Relaxed structures from a DFT study of interstitial H in amorphous In-Ga oxide (In:Ga = 2:1)

They can include metastable forms and reference structures, such as a clean host or a free molecule. Learned potentials proposed many of the starting structures, and made any amorphous part.

A periodic cell (Ga24HIn48O108, charge -1), relaxed in r2SCAN:
181
Lattice="13.2072 0 0 0 13.2072 0 0 0 13.2072" pbc="T T T"
O 12.934 0.763 0.09
Ga 1.581 0.38 0.205
O 4.633 7.654 0.291
O 12.956 3.844 0.386
In 5.378 5.649 0.358
In 2.602 8.196 0.404
O 0.601 8.966 0.426
O 9.796 11.441 0.429
In 1.651 5.096 0.543
O 3.729 4.346 0.71
Ga 11.335 4.685 0.765
O 6.276 9.943 0.931
O 9.967 1.261 1.017
In 11.282 12.888 1.065
In 7.814 11.405 1.159
In 7.143 2.764 1.344
O 12.004 6.367 1.327
Ga 3.59 11.246 1.387
O 1.847 12.052 1.428
O 6.843 4.779 1.557
In 0.218 10.668 1.606
O 5.313 1.729 1.663
O 8.729 7.409 1.762
O 1.832 1.423 1.872
O 2.088 6.832 1.978
O 3.429 9.494 2.043
In 3.461 2.911 2.221
In 5.44 8.733 2.297
In 13.146 2.656 2.36
O 11.159 3.818 2.416
O 1.501 4.043 2.397
O 11.954 11.634 2.612
O 7.342 12.816 2.688
O 8.71 10.464 2.848
O 11.94 1.09 2.912
Ga 9.26 8.785 2.869
In 7.752 6.03 2.99
Ga 11.596 6.726 3.047
O 5.753 6.841 2.961
O 4.035 12.145 3.02
Ga 2.402 0.098 3.137
In 10.025 1.958 3.063
O 8.142 2.777 3.14
O 11.064 8.486 3.153
O 0.65 9.522 3.224
In 5.648 0.544 3.422
In 2.297 8.438 3.683
O 3.633 1.381 3.841
O 3.786 4.171 3.894
In 1.669 5.374 3.962
O 10.113 5.961 4.063
O 5.981 9.744 4.06
O 12.843 6.106 4.223
In 8.284 11.888 4.329
O 1.12 12.903 4.342
O 8.378 8.046 4.41
In 12.159 12.802 4.417
O 9.801 0.138 4.467
O 13.054 3.189 4.577
In 4.942 5.812 4.574
In 12.309 9.464 4.556
O 7.1 5.221 4.846
O 3.059 6.805 4.755
O 6.024 2.064 4.949
In 11.415 4.421 4.894
In 4.66 11.1 4.979
O 3.05 9.764 5.141
O 9.989 2.892 5.216
In 7.835 3.17 5.231
O 6.331 12.607 5.214
O 11.324 11.056 5.312
Ga 9.746 7.256 5.386
In 3.996 2.741 5.512
Ga 7.012 9.078 5.454
O 0.644 8.488 5.69
O 8.327 10.393 5.948
O 1.511 4.851 6.026
O 11.105 8.291 6.026
Ga 0.73 3.187 6.182
In 1.726 0.009 6.339
O 2.146 2.057 6.277
O 6.366 7.546 6.282
O 3.666 12.425 6.328
O 12.199 0.566 6.357
In 10.07 0.868 6.431
O 4.554 4.73 6.397
Ga 6.284 0.835 6.498
Ga 1.757 9.788 6.489
H 3.852 8.164 6.56
Ga 7.287 5.938 6.739
O 8.036 1.483 6.828
O 5.668 10.214 6.794
O 0.833 11.364 6.754
O 11.713 5.356 6.859
O 9.029 6.498 6.869
In 12.796 7.166 6.922
In 10.5 10.31 7.055
O 7.538 4.071 7.186
In 2.836 5.832 7.241
O 4.97 2.005 7.327
O 3.868 7.694 7.413
O 9.54 12.156 7.699
O 12.966 3.103 7.764
In 7.531 11.283 7.792
In 4.344 11.479 8.015
O 6.106 12.821 8.028
In 5.457 4.127 8.223
O 1.23 6.848 8.22
O 12.288 10.101 8.244
In 5.688 8.338 8.336
In 12.566 1.181 8.431
O 10.428 1.606 8.411
O 1.232 0.134 8.458
Ga 11.942 4.465 8.486
O 6.528 6.098 8.506
O 9.938 8.947 8.609
Ga 0.279 11.525 8.587
In 8.579 2.821 8.66
In 9.866 6.774 8.72
In 2.315 8.853 8.848
O 7.319 9.461 8.763
O 3.798 5.232 8.991
O 11.896 7.221 8.957
O 10.174 4.561 9.223
In 5.062 1.14 9.28
O 4.173 9.844 9.271
O 6.476 2.769 9.431
Ga 11.659 9.074 9.64
O 12.131 12.59 9.601
In 9.903 13.035 9.728
O 1.411 10.609 9.758
O 3.754 12.638 9.756
O 3.543 2.383 10.082
O 12.819 4.808 10.079
O 8.272 11.734 10.098
In 0.528 6.674 10.316
In 8.688 9.532 10.277
In 2.171 0.796 10.36
Ga 3.986 6.4 10.419
O 5.463 7.62 10.435
O 0.129 1.63 10.526
O 8.701 1.594 10.461
O 8.904 7.099 10.526
O 2.522 7.484 10.525
In 7.004 6.069 10.597
O 8.029 4.259 10.807
O 10.644 10.21 10.793
O 6.074 0.542 10.979
O 12.923 8.58 10.968
In 3.943 11.019 11.145
Ga 7.083 2.47 11.238
Ga 9.832 4.424 11.159
O 5.971 10.61 11.26
Ga 6.992 12.168 11.343
Ga 12.595 0.089 11.479
O 4.755 5.144 11.524
In 13.164 3.387 11.572
O 10.726 0.197 11.686
Ga 3.741 3.388 11.735
In 0.766 10.307 11.714
O 1.189 12.561 11.684
O 10.903 3.08 11.812
O 1.981 4.048 11.888
O 5.483 2.749 12.304
In 6.177 8.779 12.335
O 8.293 9.232 12.286
Ga 9.762 1.668 12.385
O 2.732 9.886 12.36
O 2.957 1.296 12.5
O 0.604 6.474 12.479
O 7.036 6.733 12.614
Ga 10.721 10.267 12.621
O 10.187 5.464 12.692
O 8.116 2.461 12.81
In 5.09 0.718 12.931
In 9.105 7.326 12.851
O 12.395 11.159 12.908
O 10.918 8.469 13.108
O 4.215 12.044 13.101
O 7.088 12.798 13.05
Ga 12.566 7.65 13.196

A periodic cell (Ga24HIn48O108, charge -1), relaxed in HSE06:
181
Lattice="13.2072 0 0 0 13.2072 0 0 0 13.2072" pbc="T T T"
Ga 12.579 7.631 0.008
O 12.921 0.746 0.102
Ga 1.564 0.372 0.214
In 5.366 5.663 0.336
O 4.675 7.682 0.286
O 12.963 3.842 0.376
In 2.645 8.246 0.373
O 0.614 8.962 0.389
O 9.804 11.421 0.432
In 1.663 5.121 0.537
O 3.739 4.358 0.739
Ga 11.346 4.686 0.747
O 9.983 1.239 1.033
O 6.375 9.889 0.952
In 11.284 12.868 1.059
In 7.829 11.415 1.173
In 7.124 2.796 1.345
O 11.998 6.363 1.341
Ga 3.571 11.281 1.418
O 1.828 12.044 1.425
O 6.805 4.803 1.571
In 0.215 10.645 1.594
O 5.318 1.733 1.66
O 2.104 6.856 1.835
O 8.725 7.407 1.773
O 1.826 1.426 1.884
O 3.446 9.513 2.034
In 3.452 2.914 2.213
In 5.447 8.757 2.306
In 13.135 2.676 2.353
O 11.161 3.81 2.39
O 1.491 4.061 2.391
O 11.995 11.662 2.602
O 7.305 12.793 2.699
Ga 9.256 8.789 2.876
O 8.726 10.474 2.862
O 11.944 1.123 2.952
In 7.705 6.067 2.992
O 5.732 6.881 3.014
O 4.008 12.158 3.045
In 10.029 1.967 3.058
O 8.138 2.764 3.126
Ga 11.592 6.716 3.057
Ga 2.392 0.123 3.161
O 11.053 8.473 3.172
O 0.62 9.463 3.191
In 5.638 0.553 3.425
In 2.288 8.431 3.649
O 3.64 1.392 3.837
O 3.768 4.134 3.906
In 1.618 5.306 4.016
O 10.133 5.957 4.084
O 5.969 9.749 4.076
O 12.848 6.107 4.225
In 8.264 11.899 4.327
O 8.382 8.051 4.416
In 12.164 12.809 4.417
O 1.12 12.914 4.364
O 9.78 0.136 4.47
In 4.894 5.774 4.547
O 13.081 3.251 4.586
O 3.015 6.776 4.65
In 12.309 9.45 4.559
O 7.08 5.235 4.842
In 11.41 4.425 4.923
O 6.023 2.069 4.951
In 4.644 11.087 4.999
O 3.03 9.749 5.114
O 9.981 2.903 5.197
In 7.831 3.175 5.209
O 6.306 12.618 5.213
O 11.355 11.053 5.309
Ga 9.751 7.257 5.387
In 3.992 2.729 5.521
Ga 7.021 9.094 5.456
O 0.619 8.496 5.701
O 8.313 10.421 5.94
O 11.098 8.298 6.031
O 1.56 4.809 6.064
Ga 0.734 3.168 6.203
O 2.142 2.029 6.266
O 6.435 7.592 6.349
O 12.169 0.569 6.352
In 10.056 0.862 6.422
O 4.547 4.73 6.39
O 3.659 12.393 6.352
In 1.738 13.194 6.356
Ga 6.283 0.837 6.498
Ga 1.764 9.766 6.497
H 3.843 8.129 6.573
Ga 7.3 5.943 6.737
O 8.034 1.482 6.817
O 5.659 10.227 6.803
O 0.856 11.357 6.77
O 11.74 5.358 6.863
O 9.052 6.473 6.866
In 12.79 7.183 6.937
In 10.508 10.334 7.049
O 7.553 4.06 7.162
O 4.97 1.998 7.33
In 2.832 5.804 7.304
O 3.899 7.641 7.408
O 9.528 12.152 7.705
O 12.941 3.088 7.758
In 7.533 11.293 7.786
In 4.362 11.484 8.035
O 6.112 12.825 8.032
In 5.484 4.124 8.196
O 1.211 6.811 8.217
O 12.267 10.139 8.244
In 5.694 8.361 8.331
In 12.55 1.175 8.424
O 10.411 1.598 8.396
O 1.215 0.146 8.461
Ga 11.942 4.467 8.488
O 6.544 6.056 8.501
In 8.568 2.805 8.639
O 9.93 8.963 8.591
Ga 0.281 11.535 8.588
In 9.869 6.788 8.709
O 7.302 9.505 8.787
O 11.883 7.238 8.945
In 2.324 8.88 8.857
O 3.824 5.189 9.005
O 10.18 4.563 9.229
In 5.064 1.145 9.293
O 4.186 9.853 9.28
O 6.472 2.773 9.425
Ga 11.66 9.088 9.625
O 12.117 12.618 9.599
In 9.892 13.06 9.73
O 1.407 10.632 9.756
O 3.758 12.635 9.768
O 3.53 2.352 10.096
O 12.843 4.809 10.057
O 8.29 11.749 10.123
In 0.518 6.691 10.303
In 8.703 9.549 10.261
In 2.161 0.778 10.372
O 8.693 1.622 10.443
Ga 4.003 6.397 10.4
O 5.481 7.601 10.406
O 0.13 1.654 10.534
O 8.914 7.086 10.501
O 2.53 7.467 10.491
In 7.031 6.082 10.577
O 8.018 4.266 10.833
O 10.649 10.191 10.797
O 12.952 8.605 10.912
O 6.07 0.528 10.984
Ga 7.093 2.485 11.237
Ga 9.825 4.424 11.154
In 3.97 11.024 11.157
O 5.981 10.601 11.294
Ga 6.999 12.164 11.355
Ga 12.583 0.127 11.472
O 4.727 5.152 11.54
In 13.185 3.42 11.564
O 10.715 0.223 11.681
Ga 3.75 3.395 11.714
In 0.754 10.317 11.697
O 1.154 12.571 11.678
O 10.895 3.096 11.835
O 1.996 4.034 11.915
O 5.475 2.737 12.286
In 6.221 8.773 12.348
O 8.321 9.199 12.251
O 2.722 9.892 12.309
Ga 9.771 1.683 12.417
O 0.519 6.418 12.433
O 2.954 1.248 12.514
O 7.047 6.723 12.595
Ga 10.726 10.244 12.621
O 10.18 5.464 12.69
O 8.104 2.438 12.828
In 5.09 0.713 12.931
In 9.114 7.315 12.855
O 12.393 11.133 12.918
O 10.932 8.447 13.097
O 4.242 12.024 13.13
O 7.082 12.783 13.06

A periodic cell (Ga24HIn48O108, charge -1), relaxed in r2SCAN:
181
Lattice="13.2072 0 0 0 13.2072 0 0 0 13.2072" pbc="T T T"
Ga 12.604 7.654 0.038
O 4.75 7.713 0.088
O 4.377 11.994 0.053
O 12.949 0.881 0.21
Ga 1.544 0.304 0.292
O 12.94 3.845 0.327
O 0.684 8.972 0.332
O 9.723 11.421 0.37
In 1.675 5.11 0.502
In 5.461 5.757 0.52
O 3.831 4.245 0.672
Ga 11.38 4.746 0.797
In 11.226 12.813 0.931
O 6.503 9.859 1.01
O 10.02 1.266 1.105
In 7.811 11.473 1.189
In 7.146 2.741 1.407
O 12.05 6.397 1.413
O 2.258 6.892 1.431
Ga 3.532 11.223 1.414
O 7.001 4.766 1.545
O 1.781 11.966 1.463
In 0.122 10.554 1.644
O 5.285 1.754 1.745
O 8.766 7.434 1.822
O 3.521 9.441 1.842
O 1.843 1.358 1.931
In 13.124 2.524 2.042
In 3.412 2.91 2.267
O 1.449 4.023 2.35
O 11.197 3.832 2.421
In 5.501 8.762 2.359
O 5.679 6.739 2.607
O 11.964 11.736 2.554
O 7.234 12.83 2.688
Ga 9.247 8.846 2.919
O 8.809 10.557 2.872
In 7.737 6.044 3.04
O 3.984 12.134 3.046
O 12 1.242 3.141
In 10.042 1.95 3.122
Ga 11.456 6.736 3.077
Ga 2.379 0.045 3.186
O 8.112 2.67 3.215
In 2.317 8.23 3.154
O 0.58 9.287 3.176
O 11.032 8.508 3.267
In 5.572 0.565 3.493
O 3.539 1.375 3.948
O 3.766 4.147 3.938
In 1.333 5.119 4.147
O 9.999 5.917 4.057
O 6.141 9.82 4.066
O 12.671 6.152 4.317
In 8.187 11.906 4.331
O 2.643 6.666 4.426
O 1.101 12.761 4.397
In 12.085 12.769 4.395
O 9.78 0.07 4.474
In 4.723 5.918 4.501
O 8.375 8.07 4.46
In 12.459 9.227 4.725
O 3.206 9.546 4.668
O 0.049 3.446 4.76
In 11.371 4.388 4.9
O 7.039 5.273 4.897
In 4.659 11.061 4.94
O 5.967 2.075 5.009
H 5.059 7.503 5.091
O 9.963 2.88 5.239
In 7.787 3.202 5.247
O 6.313 12.619 5.235
Ga 9.742 7.224 5.414
O 11.625 10.958 5.383
Ga 7.065 9.099 5.516
In 4.015 2.815 5.58
O 0.77 8.351 5.927
O 8.325 10.462 5.993
O 11.161 8.16 6.088
In 1.856 0.204 6.184
Ga 2.466 8.992 6.212
O 3.722 12.563 6.164
O 12.061 0.561 6.291
In 9.972 0.85 6.44
O 2.16 2.236 6.437
Ga 6.205 0.833 6.541
Ga 0.735 3.368 6.468
O 4.427 4.775 6.497
O 1.306 5.151 6.451
O 6.681 7.735 6.662
Ga 7.267 5.927 6.794
O 5.525 10.277 6.803
O 7.968 1.443 6.85
O 11.696 5.221 6.926
O 9.075 6.344 6.857
In 12.919 6.936 6.993
In 10.478 10.376 6.998
O 7.503 4.015 7.197
O 4.935 2.039 7.419
In 2.911 5.984 7.445
O 3.574 8.001 7.432
O 2.17 10.428 7.359
O 9.533 12.185 7.713
In 7.492 11.382 7.832
O 12.91 2.938 7.902
In 4.079 11.511 7.931
O 1.012 12.955 8.001
O 12.353 10.196 8.123
O 5.995 12.83 8.051
In 12.497 0.96 8.331
In 5.4 4.082 8.301
In 5.587 8.53 8.311
Ga 0.67 11.172 8.292
O 10.348 1.63 8.429
Ga 11.834 4.297 8.531
O 6.471 5.935 8.532
O 1.335 7.129 8.515
O 9.994 9.007 8.536
In 8.519 2.778 8.661
In 9.921 6.801 8.656
O 7.275 9.595 8.809
O 11.925 7.256 8.936
O 3.768 5.255 9.163
O 10.131 4.559 9.258
In 2.455 8.844 9.258
In 5.057 1.108 9.371
O 4.215 9.979 9.374
O 6.478 2.718 9.538
Ga 11.725 9.156 9.556
O 3.45 12.742 9.595
O 12 12.725 9.738
O 1.393 10.529 9.831
In 9.896 13.092 9.82
O 12.844 4.798 9.989
O 8.294 11.797 10.121
In 8.732 9.532 10.214
O 3.653 2.445 10.261
O 5.468 7.647 10.344
In 0.412 6.709 10.375
O 8.934 7.168 10.433
O 0.257 1.658 10.502
In 7.048 6.163 10.549
In 2.249 0.93 10.628
O 8.631 1.594 10.578
Ga 4.073 6.391 10.579
O 10.682 10.235 10.741
O 8.057 4.352 10.839
O 12.939 8.661 10.924
O 2.589 7.432 10.973
O 5.568 13.183 11.024
Ga 9.873 4.443 11.174
In 4.138 11.283 11.165
Ga 7.212 2.717 11.339
O 6.089 10.552 11.373
Ga 7.053 12.14 11.407
Ga 12.572 0.219 11.451
In 13.204 3.457 11.511
O 4.922 5.143 11.632
O 10.946 3.065 11.736
In 0.699 10.418 11.759
O 1.087 12.611 11.75
O 10.734 0.241 11.87
Ga 3.882 3.493 11.898
O 2.038 4.041 11.918
O 2.754 10.122 12.216
O 5.619 2.627 12.336
O 8.489 9.249 12.261
O 0.316 6.306 12.415
In 6.332 8.788 12.386
Ga 9.793 1.739 12.486
O 2.976 1.182 12.648
O 7.144 6.759 12.589
Ga 10.611 10.2 12.578
O 10.246 5.48 12.695
O 8.255 2.675 12.918
In 9.164 7.321 12.908
In 5.148 0.682 13.039
O 12.306 11.121 12.982
O 7.215 12.955 13.034
In 2.752 8.25 13.109
O 10.963 8.461 13.162

A periodic cell (Ga24HIn48O108, charge -1), relaxed in HSE06:
181
Lattice="13.2072 0 0 0 13.2072 0 0 0 13.2072" pbc="T T T"
O 4.75 7.714 0.047
Ga 12.613 7.649 0.05
O 4.382 11.978 0.062
O 12.936 0.872 0.247
Ga 1.526 0.286 0.304
O 12.983 3.852 0.308
O 0.684 8.974 0.334
O 9.719 11.392 0.38
In 1.701 5.111 0.517
In 5.46 5.772 0.504
O 3.851 4.245 0.686
Ga 11.405 4.745 0.753
In 11.225 12.762 0.923
O 6.548 9.816 1.028
O 10.062 1.229 1.175
In 7.81 11.46 1.199
In 7.137 2.754 1.394
O 12.053 6.389 1.41
O 2.26 6.911 1.394
Ga 3.526 11.229 1.428
O 6.998 4.773 1.515
O 1.774 11.951 1.46
In 0.126 10.544 1.649
O 5.3 1.743 1.731
O 8.773 7.421 1.841
O 3.541 9.442 1.847
O 1.848 1.353 1.934
In 13.115 2.51 2.015
In 3.42 2.907 2.264
O 11.203 3.81 2.349
O 1.452 4.014 2.361
In 5.506 8.774 2.376
O 5.681 6.754 2.596
O 11.999 11.756 2.554
O 7.206 12.792 2.695
Ga 9.25 8.84 2.935
O 8.798 10.546 2.888
In 7.715 6.041 3.023
In 10.07 1.974 3.147
Ga 11.437 6.71 3.068
In 2.312 8.233 3.134
O 3.967 12.132 3.059
Ga 2.379 0.058 3.199
O 12.029 1.29 3.215
O 8.128 2.675 3.184
O 0.578 9.284 3.182
O 11.031 8.485 3.274
In 5.566 0.558 3.484
O 3.552 1.377 3.939
O 3.841 4.12 3.919
In 1.282 5.12 4.143
O 10.005 5.9 4.068
O 6.119 9.791 4.095
O 12.649 6.138 4.309
O 2.625 6.631 4.345
In 8.178 11.91 4.33
O 1.11 12.784 4.419
In 12.092 12.77 4.395
O 9.764 0.069 4.471
In 4.698 5.909 4.48
O 8.396 8.08 4.481
In 12.455 9.206 4.728
O 3.205 9.527 4.67
O 0.034 3.48 4.814
O 7.059 5.279 4.88
O 5.972 2.064 4.995
In 11.365 4.402 4.965
In 4.65 11.049 4.956
H 5.043 7.455 5.128
O 9.951 2.898 5.223
In 7.775 3.204 5.206
O 6.288 12.614 5.224
Ga 9.758 7.215 5.415
O 11.622 10.94 5.37
Ga 7.086 9.096 5.526
In 4.028 2.815 5.569
O 0.772 8.343 5.93
O 8.304 10.488 5.997
O 11.186 8.132 6.084
In 1.874 0.218 6.195
Ga 2.465 8.991 6.218
O 3.709 12.544 6.179
O 12.021 0.534 6.285
In 9.951 0.844 6.421
O 2.166 2.246 6.414
Ga 6.188 0.823 6.527
Ga 0.755 3.393 6.5
O 4.4 4.763 6.5
O 1.318 5.173 6.467
O 6.684 7.742 6.678
O 7.952 1.422 6.824
Ga 7.278 5.926 6.786
O 5.494 10.284 6.82
O 9.082 6.354 6.863
O 11.713 5.229 6.96
In 12.925 6.95 7.017
In 10.492 10.421 7.008
O 7.518 3.999 7.15
O 4.93 2.026 7.406
O 3.565 8 7.44
O 2.177 10.423 7.364
In 2.914 5.992 7.463
O 9.52 12.201 7.714
In 7.499 11.403 7.839
O 12.919 2.936 7.92
In 4.081 11.517 7.946
O 0.98 12.956 7.977
O 12.348 10.237 8.134
O 5.994 12.834 8.051
In 12.464 0.958 8.29
In 5.385 4.088 8.281
In 5.587 8.566 8.305
Ga 0.69 11.17 8.281
O 10.337 1.663 8.374
O 6.501 5.881 8.521
O 1.334 7.146 8.531
O 10.003 9.029 8.51
In 8.464 2.737 8.588
Ga 11.84 4.295 8.558
In 9.933 6.814 8.649
O 7.269 9.633 8.817
O 11.923 7.277 8.941
O 3.771 5.255 9.162
O 10.155 4.593 9.293
In 2.457 8.852 9.268
In 5.051 1.116 9.374
O 4.205 9.986 9.382
O 6.432 2.754 9.524
Ga 11.73 9.171 9.549
O 3.444 12.74 9.607
O 11.944 12.814 9.749
O 1.382 10.526 9.828
In 9.856 13.163 9.826
O 12.881 4.812 9.986
O 8.311 11.807 10.139
In 8.743 9.527 10.195
O 3.641 2.42 10.281
O 5.481 7.627 10.292
O 8.577 1.624 10.435
In 0.409 6.733 10.381
O 8.91 7.194 10.383
In 7.062 6.167 10.528
O 0.281 1.685 10.55
Ga 4.085 6.397 10.57
In 2.248 0.912 10.656
O 10.681 10.21 10.744
O 8.044 4.365 10.908
O 12.948 8.677 10.913
O 2.606 7.443 10.964
O 5.569 13.171 11.013
Ga 9.863 4.439 11.176
In 4.139 11.274 11.177
Ga 7.221 2.706 11.31
O 6.076 10.533 11.386
Ga 7.044 12.115 11.403
Ga 12.55 0.269 11.452
In 0.066 3.498 11.503
O 4.921 5.153 11.636
O 10.944 3.094 11.806
In 0.686 10.425 11.758
O 1.033 12.613 11.754
O 10.713 0.285 11.894
Ga 3.911 3.503 11.886
O 2.079 4.062 11.936
O 8.507 9.234 12.241
O 2.735 10.128 12.203
O 5.624 2.607 12.316
O 0.322 6.311 12.41
In 6.354 8.787 12.4
Ga 9.87 1.775 12.616
O 7.15 6.774 12.57
Ga 10.595 10.171 12.575
O 2.967 1.126 12.657
O 10.246 5.496 12.683
O 8.238 2.552 12.906
In 9.161 7.317 12.923
In 5.153 0.664 13.029
O 12.292 11.091 12.998
O 7.188 12.903 13.037
In 2.759 8.261 13.086
O 10.964 8.439 13.157

A periodic cell (Ga24HIn48O108, charge -1), relaxed in r2SCAN:
181
Lattice="13.2072 0 0 0 13.2072 0 0 0 13.2072" pbc="T T T"
O 4.312 11.901 0.035
O 12.923 0.789 0.109
O 10.943 8.567 0.106
O 9.798 5.213 0.189
Ga 1.519 0.322 0.29
O 0.74 8.967 0.277
O 9.748 11.54 0.317
O 12.814 3.76 0.435
In 5.424 5.702 0.35
O 4.853 7.697 0.36
In 1.498 5.151 0.477
O 3.805 4.222 0.587
Ga 11.34 4.741 1.026
O 6.547 9.958 0.973
In 11.271 12.892 1.006
O 9.969 1.3 1.082
In 7.86 11.55 1.159
In 7.099 2.821 1.39
O 12.076 6.426 1.433
O 1.758 11.978 1.447
O 2.237 6.859 1.499
Ga 3.502 11.267 1.495
In 0.108 10.518 1.607
O 5.273 1.76 1.72
O 6.719 4.84 1.692
O 8.637 7.529 1.786
O 3.487 9.469 1.829
O 1.768 1.384 1.95
In 3.405 2.925 2.218
In 13.161 2.644 2.348
O 1.492 4.109 2.342
In 5.516 8.823 2.272
O 11.968 11.684 2.568
O 11.266 3.822 2.669
O 7.236 12.833 2.691
O 8.845 10.565 2.833
Ga 9.304 8.856 2.887
O 11.954 1.136 3.021
In 10.012 1.94 3.143
In 7.742 6.126 3.052
Ga 11.598 6.807 3.123
O 5.76 6.998 3.13
O 3.967 12.183 3.067
Ga 2.348 0.109 3.233
O 8.113 2.757 3.177
In 2.368 8.247 3.232
O 11.083 8.555 3.249
O 0.623 9.292 3.171
In 5.592 0.591 3.484
O 3.554 1.421 3.88
O 3.703 4.145 3.922
O 6.141 9.872 4.021
O 10.112 5.977 4.109
In 1.505 5.172 4.17
O 12.847 6.208 4.304
In 8.2 11.872 4.306
O 8.449 8.031 4.439
O 1.087 12.809 4.445
In 12.067 12.763 4.418
O 9.75 0.077 4.476
In 4.842 5.82 4.544
O 2.897 6.727 4.535
O 0.109 3.411 4.658
In 12.484 9.295 4.713
O 3.232 9.582 4.704
In 11.424 4.39 4.873
O 7.046 5.279 4.882
In 4.678 11.104 4.937
O 5.961 2.094 4.988
O 9.973 2.885 5.246
In 7.806 3.212 5.234
O 6.404 12.632 5.257
Ga 7.088 9.004 5.354
O 11.581 10.969 5.4
In 3.965 2.777 5.549
Ga 9.783 7.203 5.503
O 0.785 8.413 5.937
O 8.296 10.356 5.944
O 11.177 8.227 6.089
O 3.86 12.718 6.089
In 1.891 0.058 6.291
O 11.968 0.534 6.323
Ga 2.413 9.184 6.281
O 2.144 2.147 6.402
Ga 0.755 3.311 6.402
O 4.426 4.862 6.399
O 1.369 5.085 6.375
O 6.346 7.649 6.371
In 9.918 0.792 6.485
Ga 6.204 0.869 6.531
O 7.97 1.518 6.829
O 11.747 5.292 6.835
Ga 7.236 5.953 6.799
O 5.454 10.36 6.804
O 8.966 6.582 7.001
In 12.931 7.019 7.031
In 10.45 10.261 6.998
O 2.103 10.801 7.126
O 7.459 4.068 7.155
O 4.929 2.103 7.387
In 2.881 6.073 7.388
O 3.461 8.131 7.432
O 12.802 2.91 7.747
In 7.375 11.352 7.655
O 9.46 12.057 7.712
In 4.055 11.647 7.931
O 6.049 12.912 8.048
O 0.898 12.966 8.042
In 5.434 8.584 8.143
O 12.303 10.18 8.132
In 5.354 4.047 8.203
Ga 0.631 11.155 8.296
In 12.445 0.975 8.377
Ga 11.774 4.282 8.419
O 6.254 5.946 8.435
O 10.234 1.447 8.575
In 8.551 2.873 8.609
O 1.382 7.112 8.603
O 9.966 8.991 8.65
O 7.144 9.636 8.777
O 10.016 4.417 8.93
In 9.915 6.648 8.933
O 11.922 7.289 8.898
H 7.715 7.929 8.941
O 3.564 4.984 9.012
O 3.368 13.101 9.221
In 5.04 1.146 9.38
O 4.277 10.166 9.366
O 6.518 2.724 9.502
Ga 11.685 9.175 9.595
O 8.092 7.467 9.712
In 2.727 8.743 9.713
O 1.336 10.297 9.724
O 12.119 12.618 9.761
In 10.032 12.791 9.802
O 12.783 4.724 9.896
O 4.813 7.568 10.007
In 8.674 9.69 10.2
O 8.233 11.808 10.225
O 3.636 2.44 10.336
In 0.265 6.658 10.35
O 0.201 1.666 10.517
Ga 3.732 6.077 10.454
In 6.691 6.088 10.488
In 2.206 0.912 10.566
O 10.655 10.392 10.735
O 8.014 4.421 10.782
O 8.319 1.341 10.857
O 5.532 12.974 10.974
O 10.122 6.423 11.072
O 12.791 8.626 11.053
O 2.395 7.106 11.204
Ga 7.378 12.982 11.308
Ga 7.153 2.835 11.356
In 4.739 10.848 11.367
Ga 12.583 0.175 11.473
In 13.019 3.471 11.544
Ga 9.732 4.684 11.543
O 4.896 5.095 11.51
O 10.788 3.181 11.674
In 0.776 10.408 11.71
O 1.179 12.576 11.715
O 10.708 0.336 11.759
O 2.869 9.787 11.844
O 1.908 4.024 11.948
Ga 3.737 3.349 11.991
O 8.547 9.182 12.2
O 5.58 2.573 12.324
O 0.058 6.194 12.388
O 7.093 6.783 12.432
In 6.389 8.867 12.37
Ga 9.741 1.788 12.475
Ga 10.637 10.259 12.582
O 2.965 1.249 12.681
O 8.236 2.848 12.926
In 9.231 7.268 12.919
O 12.353 11.137 12.937
In 5.061 0.622 13.03
Ga 12.557 7.721 13.112
O 7.117 13.067 13.103
In 2.807 8.187 13.185
